Relaxed structures from a DFT study of an interstitial N2 molecule in amorphous In-Ga-Zn oxide (In:Ga:Zn = 1:1:2)

They can include metastable forms and reference structures, such as a clean host or a free molecule. Learned potentials proposed many of the starting structures, and made any amorphous part.

A periodic cell (Ga18In18N2O90Zn36), relaxed in r2SCAN:
164
Lattice="12.9094 0 0 0 12.9094 0 0 0 12.9094" pbc="T T T"
Ga 9.54 0.144 0.091
O 6.062 6.046 0.147
O 7.469 8.915 0.084
Ga 7.627 2.77 0.22
O 4.335 3.606 0.218
Ga 9.254 8.412 0.249
O 6.438 1.398 0.268
O 2.792 10.427 0.341
Zn 3.934 11.918 0.447
O 0.364 4.85 0.521
O 2.664 7.219 0.534
In 11.123 5.61 0.596
Ga 3.596 8.825 0.647
O 9.287 6.658 0.729
O 0.831 0.188 0.79
O 5.865 11.657 0.784
Ga 12.049 8.923 0.969
O 3.639 0.812 1.151
Zn 7.628 5.891 1.177
Zn 12.361 11.876 1.254
Zn 6.385 9.86 1.387
O 10.309 9.203 1.538
O 10.944 3.741 1.617
In 0.94 6.726 1.569
O 9.12 12.243 1.643
O 7.689 3.887 1.716
Zn 5.298 1.476 1.909
In 3.236 4.088 1.934
Ga 1.99 0.885 1.988
O 4.807 8.899 2.002
O 0.543 8.716 2.109
Zn 7.247 12.309 2.1
O 1.655 2.679 2.217
In 12.899 3.932 2.478
O 11.98 6.241 2.517
Zn 9.443 3.945 2.707
O 1.764 5.31 2.905
O 4.614 2.902 3.044
Zn 6.152 4.459 2.973
O 4.489 5.515 2.979
O 7.021 6.417 2.994
O 7.409 10.475 2.965
In 9.549 10.521 2.999
O 11.878 11.064 2.983
O 6.648 0.86 3.136
In 5.158 7.427 3.396
O 2.115 12.896 3.579
O 12.088 1.194 3.828
Zn 8.52 7.182 3.804
Zn 0.114 9.514 3.783
O 9.484 5.48 4.126
O 9.178 2.634 4.252
O 9.447 8.723 4.338
Ga 11.558 12.377 4.266
Ga 7.538 1.759 4.403
Zn 2.968 5.622 4.402
O 12.309 4.226 4.501
In 11.586 6.253 4.544
O 9.795 11.998 4.492
Zn 6.453 10.3 4.643
Zn 0.989 0.946 4.721
O 6.607 3.446 4.706
Zn 2.994 11.548 4.66
O 1.608 10.151 4.805
Ga 4.646 2.964 4.898
In 11.188 2.628 5.019
O 3.485 7.344 5.02
O 6.052 8.44 4.961
O 4.925 11.468 5.056
Zn 8.323 4.311 5.177
O 12.817 7.987 5.183
O 3.337 4.104 5.457
Zn 1.879 8.314 5.592
O 7.31 0.632 5.847
O 12.513 12.28 5.841
Ga 5.519 0.076 5.935
O 4.506 1.554 5.978
Ga 8.979 9.008 6.106
Zn 8.762 12.248 6.065
O 1.128 1.962 6.236
O 7.816 10.479 6.179
Zn 0.861 10.917 6.458
O 11.063 6.33 6.586
In 4.843 8.069 6.596
Zn 2.045 3.54 6.698
O 2.577 11.97 6.708
O 8.242 7.452 6.816
O 10.887 2.137 6.955
O 8.969 4.29 6.969
O 3.06 9.246 7.016
O 10.497 9.298 7.127
Zn 11.566 0.326 7.273
N 5.963 3.904 7.323
Ga 9.403 6.081 7.253
In 12.109 7.979 7.407
Zn 1.81 0.688 7.493
Ga 3.911 10.939 7.541
O 5.379 12.279 7.695
O 9.79 12.543 7.662
O 1.128 7.237 7.767
O 5.739 6.625 7.852
O 5.399 9.663 7.946
Zn 6.885 10.874 7.913
Ga 9.878 3.134 8.091
N 6.657 3.613 8.117
O 0.284 10.111 8.158
O 3.269 4.88 8.342
Zn 10.241 10.643 8.382
O 1.172 3.598 8.491
O 0.07 0.588 8.572
Zn 1.348 5.58 8.749
Zn 7.413 7.278 8.693
In 1.928 8.921 8.826
Zn 5.1 0.847 8.975
O 3.035 0.896 9.012
Ga 4.46 6.058 8.992
O 9.021 6.12 9.069
O 8.367 10.787 9.096
Zn 12.735 2.45 9.179
O 11.104 4 9.175
O 3.623 7.702 9.432
O 3.285 10.79 9.394
Zn 12.845 11.709 9.378
O 11.734 7.115 9.478
O 9.154 2.183 9.569
In 3.06 3.128 9.554
In 8.919 12.867 9.593
O 6.894 0.652 9.896
O 5.01 2.572 9.919
Ga 10.628 5.731 9.884
O 10.972 11.589 9.893
In 4.923 9.367 10.044
Zn 6.988 2.576 10.158
O 6.832 8.212 10.253
Ga 2.855 12.434 10.265
O 1.269 5.744 10.75
O 4.484 5.519 10.783
O 6.083 10.851 10.843
O 1.432 8.679 10.89
O 1.158 12.072 10.922
Zn 12.855 7.368 11.012
In 7.954 9.971 10.991
O 12.406 2.367 11.156
In 10.425 2.963 11.199
O 2.206 2.671 11.377
In 2.904 6.965 11.371
O 4.109 0.036 11.529
O 10.52 4.997 11.578
O 9.816 9.284 11.626
O 8.539 12.199 11.645
O 7.078 3.779 11.656
Zn 10.992 10.862 11.661
Zn 0.904 3.999 11.816
In 6.33 12.668 11.803
O 4.471 8.448 11.932
Zn 0.119 0.711 11.982
Zn 6.271 7.597 12.04
Zn 1.343 10.34 11.985
Ga 5.451 4.63 12.075
Zn 3.705 1.883 12.312
O 9.241 1.979 12.639
O 11.278 12.683 12.609
O 12.187 7.39 12.837
O 12.495 10.343 12.82

A periodic cell (Ga18In18N2O90Zn36), relaxed in HSE06:
164
Lattice="12.9094 0 0 0 12.9094 0 0 0 12.9094" pbc="T T T"
Ga 9.53 0.15 0.089
O 6.084 6.053 0.144
O 7.469 8.914 0.088
Ga 7.626 2.771 0.211
O 4.319 3.624 0.228
Ga 9.249 8.412 0.247
O 6.442 1.398 0.259
O 2.796 10.431 0.351
O 0.367 4.862 0.52
O 2.645 7.24 0.523
Zn 3.938 11.927 0.45
In 11.13 5.609 0.593
O 9.301 6.658 0.715
Ga 3.594 8.83 0.652
O 0.808 0.208 0.815
O 5.866 11.663 0.78
Ga 12.04 8.918 0.971
O 3.623 0.819 1.162
Zn 7.642 5.897 1.181
Zn 12.354 11.873 1.262
Zn 6.377 9.864 1.387
O 10.301 9.202 1.537
O 10.962 3.754 1.62
In 0.941 6.724 1.566
O 9.12 12.242 1.637
O 7.697 3.891 1.703
Zn 5.297 1.482 1.904
Ga 1.978 0.895 2.004
In 3.244 4.088 1.955
O 4.809 8.878 2.001
O 0.525 8.696 2.11
Zn 7.249 12.309 2.1
O 1.653 2.693 2.214
In -0.001 3.952 2.471
O 11.997 6.221 2.525
Zn 9.449 3.932 2.696
O 1.78 5.319 2.894
O 4.62 2.911 3.048
Zn 6.165 4.469 2.98
O 4.498 5.522 2.987
O 7.027 6.425 2.998
O 7.409 10.475 2.96
In 9.537 10.514 2.992
O 11.873 11.05 2.989
O 6.661 0.875 3.116
In 5.166 7.426 3.403
O 2.112 12.897 3.583
O 12.061 1.166 3.84
Zn 8.539 7.164 3.814
Zn 0.118 9.496 3.785
O 9.5 5.471 4.125
O 9.181 2.629 4.244
O 9.432 8.73 4.339
Ga 11.542 12.349 4.272
Ga 7.535 1.762 4.394
Zn 2.982 5.622 4.404
O 12.309 4.204 4.493
In 11.605 6.229 4.548
O 9.787 11.967 4.491
Zn 6.46 10.288 4.643
Zn 0.951 0.901 4.73
O 6.618 3.447 4.699
Zn 2.996 11.536 4.651
O 1.606 10.138 4.81
Ga 4.652 2.968 4.898
In 11.182 2.615 5.001
O 3.487 7.34 5.036
O 6.026 8.44 4.969
O 4.936 11.481 5.008
Zn 8.345 4.296 5.182
O 12.817 7.96 5.188
O 3.335 4.097 5.457
Zn 1.882 8.309 5.601
O 7.312 0.619 5.82
O 12.502 12.266 5.841
Ga 5.521 0.066 5.911
O 4.538 1.558 5.971
Ga 8.993 9.002 6.11
Zn 8.761 12.241 6.066
O 1.138 1.927 6.233
O 7.824 10.465 6.187
Zn 0.866 10.915 6.461
O 11.063 6.326 6.579
In 4.834 8.074 6.603
Zn 2.022 3.516 6.666
O 2.586 11.958 6.706
O 8.258 7.447 6.819
O 10.872 2.132 6.927
O 8.987 4.289 6.972
O 3.061 9.243 7.032
O 10.501 9.282 7.146
Zn 11.559 0.329 7.275
N 5.977 3.978 7.281
Ga 9.411 6.077 7.26
In 12.103 7.959 7.409
Zn 1.812 0.669 7.504
Ga 3.905 10.937 7.562
O 5.378 12.267 7.667
O 9.781 12.539 7.672
O 1.113 7.245 7.784
O 5.723 6.653 7.869
Zn 6.881 10.857 7.908
O 5.386 9.662 7.957
Ga 9.89 3.124 8.087
N 6.662 3.679 8.071
O 0.301 10.116 8.164
O 3.272 4.902 8.372
Zn 10.224 10.637 8.394
O 1.193 3.59 8.478
O 0.065 0.579 8.571
Zn 7.415 7.272 8.7
Zn 1.368 5.581 8.757
In 1.922 8.92 8.829
Zn 5.109 0.853 8.921
O 3.037 0.89 9.018
Ga 4.459 6.077 9.016
O 9.024 6.115 9.069
O 8.354 10.794 9.109
Zn 12.769 2.439 9.193
O 11.101 3.994 9.175
O 3.618 7.72 9.449
O 3.295 10.799 9.407
Zn 12.85 11.705 9.389
In 3.076 3.128 9.531
O 11.721 7.104 9.484
O 9.171 2.171 9.564
In 8.904 12.866 9.592
O 5.028 2.595 9.795
O 6.89 0.652 9.899
Ga 10.623 5.718 9.889
O 10.978 11.577 9.895
In 4.924 9.375 10.051
Zn 6.966 2.576 10.154
O 6.831 8.225 10.253
Ga 2.862 12.442 10.275
O 4.492 5.554 10.805
O 1.278 5.766 10.753
O 1.425 8.688 10.884
O 6.08 10.848 10.862
O 1.169 12.076 10.93
Zn 12.851 7.374 11.01
In 7.943 9.973 10.994
O 12.402 2.357 11.155
In 10.431 2.954 11.188
O 2.228 2.712 11.352
In 2.899 6.987 11.372
O 4.107 0.055 11.539
O 10.528 4.978 11.579
O 9.795 9.295 11.63
O 8.535 12.215 11.639
O 7.046 3.769 11.658
Zn 10.983 10.861 11.665
Zn 0.925 4.028 11.812
In 6.326 12.671 11.799
O 4.464 8.462 11.935
Zn 0.091 0.7 11.999
Zn 6.261 7.612 12.043
Zn 1.342 10.342 11.997
Ga 5.442 4.648 12.095
Zn 3.665 1.89 12.341
O 9.244 1.987 12.632
O 11.264 12.676 12.618
O 12.175 7.389 12.839
O 12.489 10.339 12.829
